Relaxed structures from a DFT study of an O vacancy holding one H in amorphous In-Ga-Zn oxide (In:Ga:Zn = 1:3:2)

They can include metastable forms and reference structures, such as a clean host or a free molecule. Learned potentials proposed many of the starting structures, and made any amorphous part.

A periodic cell (Ga36HIn12O95Zn24, charge -1), relaxed in HSE06:
168
Lattice="12.8947 0 0 0 12.8947 0 0 0 12.8947" pbc="T T T"
O 9.726 2.924 0.119
O 11.482 0.051 0.15
O 11.325 8.368 0.232
O 6.549 9.955 0.201
O 9.193 10.66 0.193
Ga 10.701 4.442 0.313
O 6.555 7 0.49
O 3.283 7.415 0.525
O 7.244 2.513 0.678
O 6.206 12.563 0.725
Zn 3.693 3.325 0.76
Ga 0.769 4.918 0.834
O 12.285 3.718 0.918
In 5.104 8.465 0.939
O 0.884 9.756 1.155
O 4.078 10.318 1.181
Zn 2.29 11.176 1.172
O 10.221 5.816 1.4
Ga 7.607 11.432 1.42
Ga 6.145 1.306 1.512
O 0.378 6.57 1.522
Ga 9.842 9.433 1.506
Ga 11.537 7.078 1.615
Zn 1.817 7.975 1.628
O 8.863 12.885 1.648
O 2.233 4.285 1.653
In 8.366 7.206 1.675
Ga 10.632 12.436 1.718
O 0.823 1.471 1.901
O 4.44 1.898 2.044
Zn 8.742 1.991 2.009
O 11.086 10.706 2.139
O 8.24 9.926 2.502
O 4.926 4.496 2.701
Zn 2.484 1.185 2.813
In 12.101 2.521 2.799
Zn 4.62 11.389 2.817
O 2.853 12.2 2.82
O 10.031 3.169 2.976
O 4.947 7.764 2.963
O 11.276 8.223 2.995
O 11.214 0.543 3.131
O 7.062 1.485 3.135
O 8.032 5.888 3.225
In 12.699 9.84 3.164
O 6.453 11.572 3.248
Ga 1.907 4.312 3.433
Ga 4.502 6.046 3.469
O 1.519 8.625 3.478
Ga 4.624 2.969 3.605
O 0.094 4.28 3.687
Ga 9.363 4.699 3.723
O 2.659 5.921 3.895
O 2.735 2.795 4.051
O 0.614 11.548 4.104
Ga 7.571 10.276 4.162
Ga 12.336 0.024 4.473
Ga 7.21 0.257 4.473
O 10.69 5.805 4.451
Zn 4.438 8.796 4.482
O 3.987 10.634 4.644
O 12.838 1.738 4.724
Ga 1.782 7.345 4.728
Ga 2.376 11.582 4.795
O 8.49 11.786 4.756
Zn 7.108 5.748 4.915
In 10.804 7.833 5.003
O 5.32 2.429 5.15
O 8.32 4.139 5.241
Ga 12.21 4.994 5.221
O 5.227 5.89 5.192
O 11.665 9.727 5.179
O 9.004 9.107 5.274
O 6.435 9.392 5.496
O 2.632 0.356 5.553
O 0.291 6.675 5.554
O 3.271 7.856 5.73
In 10.003 10.96 5.822
O 5.96 12.588 5.835
O 8.001 1.391 5.933
In 1.408 2.154 6.05
Zn 6.825 3.115 6.055
O 11.65 12.242 6.073
Zn 9.422 2.658 6.2
Zn 5.199 10.849 6.206
In 4.343 1.101 6.445
O 10.757 4.108 6.42
O 1.808 10.616 6.445
O 0.415 4.14 6.544
O 7.86 6.616 6.471
Ga 7.751 8.412 6.482
Zn 12.84 10.519 6.476
Ga 4.236 6.546 6.616
Zn 9.581 5.678 6.972
O 10.767 7.271 6.996
O 3.068 2.627 7.076
Zn 1.07 5.866 7.289
O 2.974 5.494 7.418
In 7.268 0.116 7.516
O 9.234 11.737 7.602
Zn 11.374 0.308 7.726
O 0.049 1.719 7.688
Ga 11.915 3.271 7.66
O 6.683 3.831 7.848
O 10.304 1.952 7.93
O 5.407 6.992 7.947
O 4.29 10.875 7.904
Ga 2.624 10.118 7.999
O 5.425 1.119 8.145
O 8.328 8.856 8.203
O 12.346 9.675 8.204
Ga 3.068 3.92 8.32
Ga 11.857 7.878 8.333
Zn 6.867 5.678 8.357
O 2.955 8.447 8.615
O 0.378 6.821 8.749
O 6.807 11.324 8.725
Ga 8.479 10.618 8.834
O 8.843 5.911 8.895
O 7.716 1.332 9.094
Ga 6.229 2.501 9.082
O 11.714 4.24 9.167
O 12.176 12.45 9.287
Ga 4.527 7.708 9.434
Zn 0.483 1.12 9.522
Ga 9.378 1.776 9.532
O 4.395 3.446 9.549
O 1.746 3.573 9.527
Ga 9.013 7.669 9.484
Ga 5.265 10.69 9.478
O 1.772 10.783 9.592
Ga 12.801 10.789 9.612
O 10.79 7.798 9.827
O 2.302 0.682 9.884
Zn 1.696 7.672 9.909
Zn 10.086 4.865 9.99
O 5.507 9.034 10.172
O 6.114 5.916 10.366
O 9.132 3.301 10.514
O 3.359 6.684 10.463
O 9.093 10.424 10.48
Zn 2.978 2.342 10.578
In 0.187 4.183 10.691
Ga 2.632 12.029 10.74
O 9.925 0.63 10.822
O 6.45 3.027 10.931
Ga 5.223 4.403 10.906
O 4.414 11.584 10.877
O 8.271 7.737 11.157
O 12.742 2.116 11.274
O 12.125 10.57 11.314
Zn 11.696 7.209 11.426
O 0.57 8.089 11.413
O 11.286 5.283 11.616
In 10.367 11.678 11.591
Ga 7.172 6.418 11.769
Zn 7.984 9.54 11.872
Ga 8.002 3.123 12.017
O 1.375 5.269 12.032
Zn 10.947 1.696 12.073
H 7.997 5.023 12.216
Ga 3.068 6.099 12.156
O 2.762 2.156 12.43
O 4.293 4.731 12.41
O 1.848 12.126 12.417
Ga 12.828 9.394 12.524
Zn 5.147 11.273 12.624
In 0.996 1.126 12.794

A periodic cell (Ga36HIn12O95Zn24, charge +1), relaxed in r2SCAN:
168
Lattice="12.8947 0 0 0 12.8947 0 0 0 12.8947" pbc="T T T"
O 11.625 0.214 0.13
O 6.03 6.899 0.193
O 9.274 10.774 0.209
O 9.617 2.921 0.296
Ga 10.637 4.464 0.265
O 7.128 2.101 0.411
O 11.115 8.426 0.362
H 6.863 3.043 0.603
O 6.412 12.331 0.616
O 3.12 7.306 0.667
Zn 3.561 3.198 0.772
Ga 0.67 4.893 0.892
O 12.173 3.678 0.984
In 4.925 8.377 1.089
In 6.868 5.189 1.206
O 4.151 10.307 1.242
Zn 2.308 11.127 1.247
O 0.849 9.709 1.286
Ga 6.109 0.988 1.549
O 10.181 5.712 1.529
Ga 7.89 11.559 1.493
O 9.076 0.116 1.616
O 0.2 6.548 1.584
Ga 10.027 9.615 1.595
O 2.188 4.28 1.674
Ga 11.381 7.087 1.749
Zn 1.679 7.883 1.735
Ga 10.86 12.598 1.753
O 0.837 1.455 1.964
O 4.539 1.851 2.022
Zn 8.862 2.008 2.121
O 11.269 10.873 2.162
O 8.337 9.912 2.4
O 5.083 4.55 2.657
O 2.898 12.188 2.845
Zn 2.472 1.151 2.924
In 12.178 2.554 2.914
O 10.862 8.383 2.938
Zn 4.642 11.352 2.913
O 7.146 1.472 3.024
O 7.896 5.686 3.051
O 4.959 7.734 3.09
Ga 9.584 5.035 3.247
O 6.507 11.591 3.171
O 11.259 0.62 3.283
O 9.993 3.187 3.312
In 12.683 9.809 3.318
Ga 1.948 4.265 3.479
Ga 4.767 2.955 3.56
Ga 4.505 6.024 3.569
O 1.415 8.514 3.582
O 0.141 4.307 3.748
O 2.904 2.792 4.021
O 2.696 5.864 3.974
Ga 7.641 10.371 4.102
O 0.664 11.541 4.158
O 10.821 5.943 4.293
Ga 7.305 0.423 4.541
O 8.604 11.959 4.528
Ga 12.46 0.051 4.58
Zn 4.547 8.812 4.625
O 4 10.652 4.721
O 0.148 1.737 4.779
Zn 7.197 5.767 4.83
Ga 1.825 7.294 4.855
Ga 2.387 11.569 4.917
O 5.534 2.376 5.078
In 10.409 7.871 5.064
O 5.311 5.73 5.222
O 11.61 9.661 5.218
Ga 12.263 5.049 5.295
O 8.928 9.454 5.285
Zn 9.525 2.837 5.392
O 6.38 9.485 5.445
O 2.713 0.356 5.638
O 8.315 4.369 5.641
O 0.419 6.6 5.76
O 8.302 6.992 5.849
O 3.36 7.793 5.777
In 10.03 11.178 5.761
O 8.135 1.519 5.872
O 6.094 12.607 5.87
In 1.504 2.158 6.238
Zn 6.885 3.209 6.204
O 10.894 4.022 6.221
O 11.77 12.226 6.179
Zn 5.212 10.927 6.28
In 4.464 1.157 6.433
Ga 7.683 8.565 6.434
O 1.766 10.564 6.505
O 0.514 4.089 6.639
Ga 4.321 6.432 6.601
Zn 12.798 10.338 6.565
Zn 9.451 5.555 6.825
O 10.806 7.107 6.983
O 3.254 2.723 7.095
Zn 1.158 5.771 7.465
In 7.359 0.199 7.573
Ga 11.906 3.213 7.615
O 9.188 11.838 7.577
O 3.111 5.551 7.666
Zn 11.438 0.276 7.831
O 0.118 1.645 7.786
O 6.344 3.894 7.905
O 5.503 7.055 7.856
O 10.447 1.927 7.966
O 4.305 10.731 7.958
Ga 2.589 10.067 8.059
O 5.471 1.079 8.207
O 8.32 8.909 8.151
O 12.258 9.581 8.318
Ga 11.84 7.719 8.352
Ga 3.235 3.907 8.461
Zn 6.733 5.623 8.583
O 8.689 5.907 8.716
O 2.827 8.378 8.672
Ga 8.511 10.658 8.817
O 6.812 11.324 8.833
O 0.36 6.701 8.927
O 7.803 1.538 9.059
O 11.7 4.287 9.084
Ga 6.167 2.526 9.152
Ga 4.364 7.484 9.319
Ga 8.903 7.628 9.392
Ga 9.49 1.982 9.47
Ga 5.29 10.565 9.52
Zn 0.47 1.154 9.635
O 1.805 3.535 9.555
O 1.678 10.771 9.609
O 11.933 12.437 9.58
Ga 12.709 10.738 9.714
O 4.454 3.406 9.805
O 10.684 7.524 9.809
Zn 10.125 5.085 9.869
O 2.269 0.629 9.98
Zn 1.603 7.692 10.071
O 5.438 8.785 10.109
O 5.952 6.092 10.377
O 9.268 10.613 10.424
O 9.375 3.458 10.561
In 0.203 4.3 10.591
O 3.24 6.688 10.579
Zn 2.972 2.309 10.673
Ga 2.606 11.948 10.8
O 6.68 3.137 10.927
O 4.372 11.392 10.909
O 8.175 7.906 11.036
O 9.524 0.986 11.146
Ga 5.411 4.483 11.107
O 12.74 2.196 11.28
Ga 6.384 7.718 11.441
O 12.069 10.579 11.446
Zn 11.584 7.26 11.497
O 0.43 8.103 11.545
In 10.459 11.953 11.49
O 11.248 5.334 11.65
Ga 8.264 2.571 11.798
Zn 8.261 9.7 11.844
Zn 11.03 1.903 12.138
O 1.314 5.227 12.1
Ga 3.033 6.011 12.256
O 2.745 1.966 12.499
O 4.25 4.619 12.494
O 6.415 9.465 12.538
O 1.799 11.99 12.472
Zn 5.245 11.044 12.599
Ga 12.754 9.425 12.668
In 0.938 1.017 12.842

A periodic cell (Ga36HIn12O95Zn24, charge +1), relaxed in HSE06:
168
Lattice="12.8947 0 0 0 12.8947 0 0 0 12.8947" pbc="T T T"
O 11.617 0.194 0.134
O 6.037 6.918 0.205
O 9.279 10.778 0.219
O 9.632 2.929 0.278
Ga 10.639 4.47 0.269
O 7.162 2.107 0.442
O 11.111 8.439 0.365
H 6.87 3.036 0.611
O 3.112 7.31 0.645
O 6.419 12.336 0.627
Zn 3.562 3.201 0.769
Ga 0.669 4.895 0.888
O 12.173 3.687 0.988
In 4.909 8.37 1.085
In 6.892 5.207 1.194
O 4.149 10.296 1.234
Zn 2.309 11.124 1.244
O 0.838 9.712 1.273
O 10.191 5.719 1.529
Ga 7.888 11.559 1.513
O 9.079 0.108 1.642
Ga 6.12 0.99 1.554
O 0.191 6.547 1.566
Ga 10.036 9.623 1.603
O 2.179 4.278 1.671
Ga 11.381 7.099 1.735
Zn 1.664 7.884 1.712
Ga 10.86 12.593 1.759
O 0.834 1.459 1.946
O 4.563 1.864 2.013
Zn 8.856 2.007 2.127
O 11.273 10.875 2.18
O 8.354 9.912 2.405
O 5.093 4.558 2.673
O 2.896 12.188 2.849
In 12.191 2.551 2.905
O 10.877 8.382 2.937
Zn 4.634 11.33 2.913
Zn 2.444 1.143 2.95
O 7.145 1.45 3.039
O 7.909 5.69 3.043
O 4.934 7.738 3.082
Ga 9.593 5.042 3.24
O 6.506 11.556 3.155
O 11.28 0.629 3.273
O 9.994 3.193 3.307
In 12.688 9.809 3.319
Ga 1.951 4.26 3.474
Ga 4.771 2.958 3.551
Ga 4.506 6.027 3.573
O 1.393 8.497 3.569
O 0.145 4.286 3.753
O 2.913 2.793 4.001
O 2.698 5.855 3.966
Ga 7.642 10.367 4.1
O 0.67 11.531 4.172
O 10.815 5.941 4.304
O 8.595 11.953 4.538
Ga 12.466 0.045 4.571
Ga 7.316 0.427 4.561
Zn 4.552 8.8 4.637
O 3.997 10.642 4.725
O 0.202 1.712 4.75
Zn 7.207 5.781 4.82
Ga 1.821 7.28 4.837
Ga 2.394 11.572 4.929
O 5.524 2.4 5.083
In 10.425 7.878 5.054
O 5.317 5.768 5.224
O 11.609 9.672 5.208
Ga 12.259 5.036 5.292
O 8.943 9.456 5.275
Zn 9.513 2.859 5.387
O 6.395 9.486 5.452
O 2.724 0.357 5.646
O 8.304 4.379 5.645
O 0.42 6.578 5.737
O 8.306 7.007 5.842
O 3.348 7.778 5.768
In 10.022 11.179 5.761
O 8.134 1.521 5.886
O 6.092 12.616 5.868
Zn 6.885 3.213 6.217
O 10.89 4.026 6.232
O 11.746 12.239 6.16
In 1.489 2.148 6.256
Zn 5.216 10.931 6.276
In 4.463 1.178 6.421
Ga 7.712 8.58 6.429
O 1.766 10.581 6.517
O 0.498 4.074 6.639
Ga 4.307 6.426 6.606
Zn 12.798 10.353 6.553
Zn 9.447 5.578 6.816
O 10.802 7.141 6.971
O 3.232 2.706 7.106
Zn 1.143 5.769 7.452
In 7.344 0.192 7.575
Ga 11.898 3.22 7.629
O 3.092 5.523 7.638
O 9.166 11.826 7.563
Zn 11.438 0.284 7.821
O 0.109 1.649 7.787
O 6.387 3.881 7.936
O 5.47 7.021 7.884
O 10.449 1.931 7.992
O 4.308 10.723 7.959
Ga 2.588 10.081 8.065
O 5.472 1.091 8.185
O 8.32 8.916 8.153
Ga 11.832 7.754 8.339
O 12.256 9.609 8.309
Ga 3.227 3.901 8.463
Zn 6.737 5.618 8.611
O 8.704 5.92 8.722
O 2.828 8.396 8.676
Ga 8.502 10.663 8.82
O 6.802 11.319 8.828
O 0.353 6.743 8.885
O 7.791 1.493 9.08
O 11.72 4.284 9.106
Ga 6.173 2.512 9.162
Ga 4.351 7.503 9.324
Ga 8.91 7.636 9.394
Ga 9.471 1.959 9.478
Ga 5.287 10.561 9.521
Zn 0.472 1.126 9.632
O 1.81 3.532 9.567
O 1.677 10.777 9.614
O 11.944 12.442 9.565
Ga 12.708 10.749 9.71
O 4.459 3.408 9.796
O 10.687 7.572 9.8
Zn 10.123 5.06 9.871
O 2.273 0.62 9.984
Zn 1.595 7.684 10.058
O 5.438 8.782 10.114
O 5.977 6.075 10.409
O 9.243 10.647 10.431
O 9.337 3.448 10.539
In 0.207 4.25 10.614
O 3.238 6.687 10.57
Zn 2.986 2.296 10.665
Ga 2.611 11.944 10.804
O 4.374 11.389 10.909
O 6.656 3.095 10.952
O 8.174 7.919 11.029
Ga 5.416 4.47 11.111
O 9.537 0.98 11.15
O 12.748 2.175 11.295
Ga 6.391 7.715 11.446
O 12.064 10.588 11.439
Zn 11.592 7.249 11.472
O 0.422 8.113 11.538
In 10.448 11.945 11.508
O 11.24 5.329 11.649
Ga 8.264 2.58 11.805
Zn 8.255 9.708 11.851
O 1.306 5.223 12.093
Zn 11.033 1.881 12.152
Ga 3.029 6.008 12.242
O 2.747 1.971 12.493
O 4.241 4.621 12.48
O 6.411 9.465 12.533
O 1.808 12.004 12.474
Zn 5.255 11.045 12.603
Ga 12.74 9.428 12.659
In 0.958 1.018 12.84

A periodic cell (Ga36HIn12O95Zn24, charge +1), relaxed in r2SCAN:
168
Lattice="12.8947 0 0 0 12.8947 0 0 0 12.8947" pbc="T T T"
O 9.681 10.764 0.035
O 11.659 0.219 0.132
O 9.684 2.919 0.159
Ga 10.698 4.437 0.28
O 11.2 8.363 0.32
H 6.404 6.673 0.352
O 3.076 7.33 0.636
O 6.212 12.759 0.638
Zn 3.529 3.223 0.807
O 7.232 2.692 0.887
O 12.237 3.654 0.941
Ga 0.709 4.865 0.901
In 4.714 8.52 1.121
O 4.108 10.438 1.08
Zn 2.247 11.181 1.208
O 0.888 9.684 1.259
Ga 7.617 11.49 1.264
In 6.865 4.83 1.441
O 8.931 0.02 1.519
O 10.186 5.691 1.529
Ga 10.119 9.641 1.488
Ga 6.12 1.349 1.601
O 0.219 6.502 1.608
O 2.23 4.345 1.73
Ga 11.401 7.058 1.725
Ga 10.727 12.515 1.651
Zn 1.639 7.852 1.758
O 0.873 1.489 1.983
O 4.435 1.947 2.136
Zn 8.827 1.9 2.186
O 8.459 9.903 2.249
O 11.323 10.865 2.177
O 5.095 4.496 2.787
Zn 4.61 11.427 2.843
O 2.857 12.187 2.838
Zn 2.483 1.167 2.936
In 12.156 2.486 2.891
O 10.94 8.354 2.915
O 6.459 11.306 2.916
O 4.927 7.727 3.028
O 10.116 3.089 3.076
O 11.214 0.529 3.191
O 7.098 1.462 3.185
Ga 9.741 4.872 3.228
O 7.95 5.078 3.241
In 12.691 9.783 3.308
Ga 1.914 4.292 3.521
Ga 4.538 6.029 3.6
O 1.448 8.508 3.596
Ga 4.656 2.951 3.723
O 0.116 4.277 3.753
Ga 7.695 10.328 3.904
O 2.737 5.854 4.04
O 2.801 2.808 4.141
O 0.645 11.509 4.168
O 10.845 5.892 4.3
Ga 12.391 0.004 4.509
O 8.488 11.946 4.511
Zn 4.571 8.806 4.589
Ga 7.278 0.45 4.67
O 3.999 10.64 4.657
O 0.064 1.69 4.774
Ga 1.857 7.304 4.887
Ga 2.383 11.552 4.866
Zn 7.302 5.55 4.958
In 10.444 7.85 5.006
O 8.935 9.433 5.133
O 5.425 2.347 5.219
O 5.397 5.792 5.238
O 11.597 9.653 5.206
Ga 12.272 5.028 5.301
O 6.381 9.42 5.375
O 2.673 0.331 5.615
O 8.389 6.96 5.736
In 9.984 11.17 5.679
O 0.443 6.588 5.77
O 3.412 7.8 5.789
O 6.021 12.569 5.901
O 7.997 1.464 6.079
O 11.706 12.222 6.142
In 1.452 2.127 6.194
Zn 9.431 2.744 6.221
O 8.227 4.301 6.155
Zn 5.231 10.84 6.207
O 10.894 4.069 6.293
Ga 7.728 8.536 6.295
Zn 6.713 3.156 6.37
In 4.375 1.052 6.541
Zn 12.804 10.378 6.5
O 1.788 10.551 6.462
O 0.513 4.074 6.638
Ga 4.368 6.43 6.611
Zn 9.521 5.618 6.898
O 10.821 7.147 6.971
O 3.173 2.629 7.16
Zn 1.205 5.734 7.448
O 9.159 11.849 7.505
O 3.143 5.513 7.62
In 7.257 0.118 7.671
Ga 11.928 3.246 7.655
Zn 11.322 0.291 7.796
O 0.02 1.643 7.766
O 10.294 1.979 7.948
O 5.506 6.993 7.947
O 4.37 10.621 7.92
O 8.352 8.905 8.015
Ga 2.613 10.059 8.002
O 6.133 3.804 8.073
O 12.423 9.506 8.247
O 5.346 0.94 8.336
Ga 11.915 7.691 8.319
Ga 3.229 3.882 8.454
Zn 6.787 5.499 8.594
O 2.749 8.345 8.611
Ga 8.588 10.627 8.746
O 8.696 5.957 8.761
O 0.358 6.584 8.932
O 6.878 11.267 8.924
O 7.683 1.483 9.134
O 11.583 4.201 9.163
Ga 6.035 2.392 9.297
Ga 4.277 7.534 9.251
Ga 9.011 7.707 9.296
O 12.022 12.356 9.434
Ga 9.358 1.974 9.543
O 1.737 3.605 9.499
Ga 5.3 10.591 9.52
Zn 0.407 1.103 9.605
Ga 12.825 10.689 9.611
O 1.786 10.776 9.557
O 10.756 7.587 9.778
O 2.237 0.654 9.918
O 4.335 3.37 9.884
Zn 10.023 5.022 9.947
Zn 1.584 7.625 10.043
O 5.363 8.792 10.161
O 9.502 10.498 10.25
O 6.102 5.9 10.445
O 9.013 3.499 10.547
O 3.286 6.649 10.543
In 0.159 4.303 10.596
Zn 2.802 2.339 10.678
Ga 2.605 11.998 10.766
O 9.832 0.844 10.904
O 8.181 8.069 10.893
O 4.374 11.447 10.857
Ga 6.46 7.595 11.078
O 12.754 2.189 11.244
O 6.425 2.925 11.152
Ga 5.298 4.401 11.155
O 12.296 10.552 11.366
In 10.661 11.883 11.363
Zn 11.588 7.245 11.477
O 11.209 5.325 11.632
O 0.49 7.994 11.555
Zn 8.398 9.852 11.752
Zn 11.012 1.846 12.07
Ga 8.045 2.941 12.064
O 1.323 5.202 12.096
Ga 2.992 6.031 12.233
O 1.82 12.066 12.44
O 2.673 2.05 12.514
O 4.265 4.721 12.601
Ga 12.825 9.368 12.624
Zn 5.249 11.402 12.564
O 6.881 10.362 12.787
In 0.885 1.045 12.863
O 6.107 7.552 12.876

A periodic cell (Ga36HIn12O95Zn24, charge +1), relaxed in HSE06:
168
Lattice="12.8947 0 0 0 12.8947 0 0 0 12.8947" pbc="T T T"
O 6.114 7.603 0.002
O 9.764 10.755 0.026
O 11.672 0.207 0.136
O 9.676 2.93 0.14
Ga 10.689 4.439 0.285
O 11.202 8.357 0.319
H 6.433 6.743 0.372
O 3.046 7.31 0.63
O 6.168 12.758 0.692
Zn 3.517 3.225 0.804
O 7.236 2.688 0.897
O 12.224 3.653 0.936
Ga 0.696 4.856 0.905
In 4.662 8.478 1.14
O 4.118 10.404 1.075
O 0.874 9.681 1.243
Zn 2.255 11.163 1.2
Ga 7.599 11.507 1.284
In 6.864 4.841 1.439
O 8.932 0.008 1.514
O 10.181 5.691 1.528
Ga 10.134 9.646 1.494
Ga 6.117 1.364 1.621
O 0.197 6.486 1.605
Ga 10.727 12.497 1.638
O 2.213 4.338 1.732
Ga 11.388 7.059 1.716
Zn 1.597 7.845 1.739
O 0.874 1.501 1.97
O 4.437 1.965 2.143
Zn 8.822 1.889 2.193
O 8.474 9.911 2.239
O 11.322 10.864 2.212
O 5.101 4.506 2.805
Zn 4.608 11.402 2.836
O 2.857 12.179 2.835
Zn 2.477 1.161 2.934
In 12.156 2.479 2.884
O 10.945 8.348 2.913
O 6.462 11.278 2.922
O 4.904 7.715 3.036
O 10.121 3.093 3.057
O 11.225 0.531 3.167
O 7.102 1.447 3.2
Ga 9.738 4.87 3.225
O 7.953 5.099 3.226
In 12.691 9.781 3.315
Ga 1.902 4.282 3.52
Ga 4.528 6.023 3.623
O 1.425 8.493 3.585
Ga 4.646 2.963 3.727
O 0.107 4.259 3.754
Ga 7.716 10.33 3.894
O 2.727 5.841 4.035
O 2.798 2.809 4.136
O 0.647 11.5 4.181
O 10.829 5.886 4.308
O 8.493 11.946 4.515
Ga 12.386 12.891 4.489
Zn 4.584 8.795 4.612
Ga 7.289 0.449 4.691
O 3.998 10.631 4.656
O 0.082 1.67 4.756
Zn 7.304 5.569 4.944
Ga 1.849 7.291 4.869
Ga 2.391 11.556 4.868
In 10.447 7.853 4.995
O 8.939 9.435 5.125
O 5.412 2.375 5.228
O 11.59 9.658 5.199
Ga 12.263 5.02 5.295
O 5.394 5.806 5.253
O 6.387 9.417 5.389
O 2.685 0.332 5.618
O 0.438 6.572 5.743
O 8.387 6.974 5.731
In 9.977 11.166 5.684
O 3.4 7.776 5.778
O 6.018 12.582 5.905
O 7.99 1.462 6.102
O 8.232 4.307 6.124
O 11.684 12.232 6.12
In 1.441 2.116 6.191
Zn 5.237 10.849 6.199
Zn 9.424 2.754 6.258
O 10.896 4.084 6.317
Ga 7.741 8.548 6.296
Zn 6.719 3.163 6.375
In 4.375 1.074 6.533
Zn 12.809 10.394 6.481
O 1.795 10.563 6.465
O 0.509 4.063 6.63
Ga 4.352 6.422 6.625
Zn 9.513 5.636 6.886
O 10.808 7.179 6.957
O 3.146 2.613 7.169
Zn 1.191 5.739 7.427
O 9.13 11.832 7.487
O 3.126 5.485 7.604
In 7.244 0.116 7.68
Ga 11.936 3.26 7.665
Zn 11.342 0.305 7.783
O 0.018 1.655 7.764
O 4.377 10.623 7.919
O 10.291 1.981 7.963
O 5.479 6.97 7.968
O 8.347 8.904 8.021
Ga 2.623 10.068 7.999
O 6.21 3.796 8.102
O 12.423 9.533 8.229
O 5.353 0.969 8.315
Ga 11.901 7.727 8.299
Ga 3.198 3.87 8.457
Zn 6.79 5.513 8.624
O 2.766 8.36 8.612
Ga 8.579 10.628 8.745
O 8.712 5.961 8.772
O 0.352 6.633 8.879
O 6.872 11.265 8.921
O 7.675 1.428 9.181
O 11.61 4.199 9.182
Ga 6.054 2.392 9.306
Ga 4.275 7.546 9.269
Ga 9.016 7.71 9.303
O 12.048 12.359 9.414
O 1.736 3.592 9.527
Ga 5.299 10.593 9.519
Zn 0.427 1.092 9.599
Ga 9.349 1.941 9.553
Ga 12.841 10.697 9.594
O 1.798 10.781 9.552
O 10.761 7.629 9.768
O 2.252 0.645 9.924
O 4.344 3.382 9.865
Zn 10.023 4.987 9.948
Zn 1.575 7.619 10.021
O 5.367 8.796 10.168
O 9.51 10.525 10.236
O 8.999 3.473 10.539
O 6.104 5.92 10.473
O 3.276 6.659 10.546
In 0.154 4.236 10.636
Zn 2.835 2.321 10.679
Ga 2.615 11.992 10.768
O 9.878 0.822 10.89
O 8.181 8.087 10.891
O 4.38 11.443 10.86
Ga 5.29 4.413 11.148
Ga 6.466 7.615 11.095
O 6.416 2.941 11.16
O 12.758 2.16 11.259
O 12.324 10.557 11.348
In 10.691 11.875 11.351
Zn 11.596 7.227 11.454
O 0.487 7.992 11.546
O 11.197 5.315 11.633
Zn 8.445 9.873 11.758
Zn 11.006 1.826 12.091
Ga 8.031 2.964 12.071
O 1.298 5.193 12.097
Ga 2.966 6.02 12.22
O 1.837 12.072 12.442
O 2.667 2.05 12.513
O 4.239 4.718 12.579
Ga 12.813 9.361 12.608
Zn 5.265 11.395 12.566
O 6.936 10.429 12.763
In 0.896 1.036 12.866
